Relaxed structures: Rb2PdF3Br

Films of Rb2PdF3Br with (110) faces were cut to different thicknesses. Each has the bulk's composition, and bare surfaces. Indices refer to the conventional cell of the ordered crystal (Amm2). The in-plane lattice was held at the bulk's, and all atoms relaxed.

The (110) surface of Rb2PdF3Br (Amm2), 3.6 Å film, relaxed in r2SCAN:
14
Lattice="7.9433 0 0 0 11.0013 0 0 0 16.3099" pbc="T T F"
Br 3.76 9.16 6.521
Rb 2.773 1.447 6.828
F 6.671 8.219 7.282
F 3.414 3.925 7.601
Rb 5.026 6.12 7.689
Pd 5.732 9.887 7.727
F 0.882 2.831 8.083
F 4.854 0.585 8.227
Pd 1.76 4.531 8.583
Rb 1.054 8.298 8.621
F 7.385 10.493 8.709
F 2.699 6.198 9.028
Rb 6.744 1.969 9.482
Br 7.732 5.257 9.789

The (110) surface of Rb2PdF3Br (Amm2), 3.6 Å film, relaxed in PBEsol:
14
Lattice="8.0714 0 0 0 10.8211 0 0 0 16.3099" pbc="T T F"
Br 3.823 9.045 6.549
Rb 2.937 1.476 6.856
F 6.699 8.047 7.199
F 3.453 3.929 7.643
Pd 5.809 9.715 7.705
Rb 5.038 6.078 7.898
F 0.954 2.76 8.056
F 4.99 0.6 8.253
Rb 1.003 8.103 8.412
Pd 1.773 4.466 8.605
F 7.489 10.252 8.667
F 2.664 6.134 9.111
Rb 6.972 1.884 9.454
Br 7.859 5.137 9.761

The (110) surface of Rb2PdF3Br (Amm2), 3.6 Å film, relaxed in HSE06:
14
Lattice="8.2432 0 0 0 11.0421 0 0 0 16.3099" pbc="T T F"
Br 3.903 9.259 6.58
Rb 3.038 1.52 6.853
F 6.773 8.21 7.314
F 3.505 4.01 7.644
Pd 5.937 9.931 7.715
Rb 5.107 6.181 7.881
F 1.061 2.777 8.15
F 5.182 0.652 8.16
Rb 0.986 8.289 8.429
Pd 1.816 4.539 8.595
F 7.627 10.46 8.666
F 2.651 6.261 8.996
Rb 7.16 1.909 9.457
Br 8.024 5.211 9.73

The (110) surface of Rb2PdF3Br (Amm2), 5.4 Å film, relaxed in r2SCAN:
21
Lattice="7.9433 0 0 0 11.0013 0 0 0 18.1074" pbc="T T F"
Rb 4.019 2.538 6.62
F 5.791 8.173 6.719
Br 3.27 10.179 6.947
Pd 5.678 10.063 7.254
F 7.648 10.022 7.458
F 5.676 0.957 7.884
Rb 3.898 7.093 8.163
F 1.914 2.276 8.357
Rb 7.904 7.571 8.572
Pd 1.823 4.111 9.054
F 3.846 4.111 9.054
Br 7.363 4.111 9.054
Rb 7.904 0.651 9.536
F 1.914 5.946 9.75
Rb 3.898 1.129 9.944
F 5.676 7.265 10.224
F 7.648 9.201 10.65
Pd 5.678 9.16 10.854
Br 3.27 9.044 11.16
F 5.791 0.048 11.388
Rb 4.019 5.683 11.487

The (110) surface of Rb2PdF3Br (Amm2), 5.4 Å film, relaxed in PBEsol:
21
Lattice="8.0714 0 0 0 10.8211 0 0 0 18.1074" pbc="T T F"
Rb 4.012 2.507 6.635
F 5.88 8.033 6.709
Br 3.396 10.031 6.882
Pd 5.769 9.918 7.229
F 7.732 9.867 7.462
F 5.753 0.987 7.843
Rb 3.979 7.052 8.194
F 1.974 2.189 8.425
Rb 7.96 7.425 8.58
Pd 1.899 4.044 9.054
F 3.917 4.044 9.054
Br 7.595 4.044 9.054
Rb 7.96 0.662 9.527
F 1.974 5.898 9.682
Rb 3.979 1.035 9.913
F 5.753 7.1 10.264
F 7.732 9.041 10.645
Pd 5.769 8.991 10.879
Br 3.396 8.877 11.226
F 5.88 0.055 11.398
Rb 4.012 5.58 11.472

The (110) surface of Rb2PdF3Br (Amm2), 5.4 Å film, relaxed in HSE06:
21
Lattice="8.2432 0 0 0 11.0421 0 0 0 18.1074" pbc="T T F"
Rb 4.06 2.486 6.621
F 6.021 8.202 6.682
Br 3.501 10.177 6.773
Pd 5.894 10.094 7.162
F 7.844 10.053 7.466
F 5.841 0.938 7.795
Rb 4.105 7.164 8.142
F 2.036 2.242 8.521
Rb 8.132 7.58 8.595
Pd 1.95 4.126 9.054
F 3.965 4.126 9.054
Br 7.797 4.126 9.054
Rb 8.132 0.672 9.512
F 2.036 6.01 9.586
Rb 4.105 1.088 9.965
F 5.841 7.314 10.313
F 7.844 9.241 10.642
Pd 5.894 9.2 10.945
Br 3.501 9.117 11.334
F 6.021 0.051 11.425
Rb 4.06 5.766 11.486

The (110) surface of Rb2PdF3Br (Amm2), 7.2 Å film, relaxed in r2SCAN:
28
Lattice="7.9433 0 0 0 11.0013 0 0 0 19.9049" pbc="T T F"
Rb 3.5 2.127 6.548
F 6.205 8.256 6.908
Br 3.312 9.634 6.914
Pd 5.641 10.055 7.454
F 7.539 10.482 7.837
F 5.181 0.88 8.068
Rb 4.552 6.616 8.187
F 1.602 2.247 8.394
Rb 0.513 8.106 8.48
Br 7.388 4.553 8.708
F 3.805 3.877 8.807
Pd 1.813 4.142 8.875
F 2.139 6.007 9.418
Rb 7.296 1.321 9.768
Rb 3.324 0.706 10.137
F 6.111 7.02 10.487
Pd 5.785 8.886 11.03
F 7.777 9.151 11.097
Br 3.416 8.475 11.197
Rb 4.485 4.922 11.425
F 5.574 10.78 11.511
Rb 0.58 6.412 11.718
F 1.209 1.146 11.837
F 3.568 2.546 12.068
Pd 1.669 2.972 12.451
Br 7.284 3.394 12.991
F 2.234 4.772 12.996
Rb 7.472 10.9 13.357

The (110) surface of Rb2PdF3Br (Amm2), 7.2 Å film, relaxed in PBEsol:
28
Lattice="8.0714 0 0 0 10.8211 0 0 0 19.9049" pbc="T T F"
Rb 3.588 2.175 6.622
F 6.214 8.169 6.862
Br 3.364 9.553 7.009
Pd 5.685 9.957 7.453
F 7.596 10.38 7.74
F 5.26 0.942 8.122
Rb 4.637 6.591 8.304
Rb 0.466 8.023 8.309
F 1.712 2.243 8.459
Br 7.604 4.521 8.567
Pd 1.873 4.158 8.842
F 3.862 3.923 8.897
F 2.133 6.052 9.284
Rb 7.468 1.348 9.705
Rb 3.432 0.645 10.2
F 6.169 6.762 10.621
F 7.898 8.891 11.008
Pd 5.908 8.656 11.063
Br 3.568 8.293 11.337
F 5.748 10.571 11.446
Rb 4.502 4.791 11.596
Rb 0.602 6.223 11.601
F 1.225 1.051 11.783
F 3.56 2.434 12.165
Pd 1.649 2.857 12.451
Br 7.4 3.261 12.896
F 2.179 4.645 13.043
Rb 7.624 10.639 13.283

The (110) surface of Rb2PdF3Br (Amm2), 7.2 Å film, relaxed in HSE06:
28
Lattice="8.2432 0 0 0 11.0421 0 0 0 19.9049" pbc="T T F"
Rb 3.68 2.216 6.616
F 6.335 8.349 6.883
Br 3.468 9.737 6.909
Pd 5.8 10.15 7.424
F 7.701 10.562 7.785
F 5.357 0.911 8.09
Rb 0.531 8.208 8.174
Rb 4.769 6.707 8.339
F 1.765 2.351 8.459
Br 7.784 4.618 8.472
F 3.897 4.066 8.838
Pd 1.909 4.282 8.761
F 2.15 6.191 9.136
Rb 7.625 1.407 9.669
Rb 3.503 0.627 10.236
F 6.271 6.885 10.769
Pd 6.03 8.793 11.144
F 8.019 9.009 11.067
Br 3.663 8.458 11.433
F 5.887 10.725 11.446
Rb 0.648 6.369 11.566
Rb 4.652 4.868 11.731
F 1.235 1.123 11.815
F 3.58 2.514 12.12
Pd 1.678 2.926 12.481
Br 7.589 3.339 12.996
F 2.213 4.727 13.022
Rb 7.802 10.86 13.289

The (110) surface of Rb2PdF3Br (Amm2), 9.0 Å film, relaxed in r2SCAN:
35
Lattice="7.9433 0 0 0 11.0013 0 0 0 21.7024" pbc="T T F"
Rb 3.84 2.247 6.586
F 5.911 8.162 6.735
Br 3.246 9.918 6.951
Pd 5.641 10.014 7.349
F 7.605 10.159 7.59
F 5.51 0.87 8.05
Rb 4.117 6.767 8.077
F 1.832 2.204 8.368
Rb 0.166 7.704 8.365
Br 7.301 4.159 8.849
F 3.78 4.027 8.938
Pd 1.758 4.07 8.968
F 1.858 5.927 9.633
Rb 7.881 0.721 9.724
Rb 3.943 1.391 10.193
F 5.808 7.057 10.179
Br 3.313 8.917 10.851
Pd 5.73 8.917 10.851
F 7.738 8.917 10.851
Rb 3.943 5.441 11.51
F 5.808 10.776 11.523
Rb 7.881 6.111 11.978
F 1.858 0.905 12.07
Pd 1.758 2.762 12.734
F 3.78 2.804 12.765
Br 7.301 2.672 12.853
F 1.832 4.628 13.334
Rb 0.166 10.129 13.337
Rb 4.117 0.065 13.626
F 5.51 5.962 13.652
F 7.605 7.674 14.113
Pd 5.641 7.819 14.353
Br 3.246 7.916 14.751
F 5.911 9.671 14.968
Rb 3.84 4.585 15.116

The (110) surface of Rb2PdF3Br (Amm2), 9.0 Å film, relaxed in PBEsol:
35
Lattice="8.0714 0 0 0 10.8211 0 0 0 21.7024" pbc="T T F"
Rb 3.869 2.238 6.611
F 6 8.056 6.742
Br 3.365 9.79 6.947
Pd 5.727 9.896 7.365
F 7.687 10.039 7.62
F 5.578 0.924 8.062
Rb 4.189 6.72 8.099
F 1.881 2.163 8.391
Rb 0.103 7.585 8.369
Br 7.526 4.129 8.836
F 3.843 3.984 8.943
Pd 1.828 4.037 8.957
F 1.916 5.896 9.587
Rb 7.949 0.787 9.723
Rb 3.945 1.32 10.182
F 5.897 6.913 10.194
Br 3.442 8.771 10.851
Pd 5.831 8.771 10.851
F 7.833 8.771 10.851
Rb 3.945 5.4 11.521
F 5.897 10.628 11.508
Rb 7.949 5.934 11.979
F 1.916 0.824 12.115
Pd 1.828 2.684 12.746
F 3.843 2.736 12.76
Br 7.526 2.591 12.866
F 1.881 4.557 13.311
Rb 0.103 9.956 13.333
Rb 4.189 0 13.603
F 5.578 5.796 13.641
F 7.687 7.502 14.082
Pd 5.727 7.645 14.338
Br 3.365 7.751 14.755
F 6 9.485 14.96
Rb 3.869 4.482 15.091
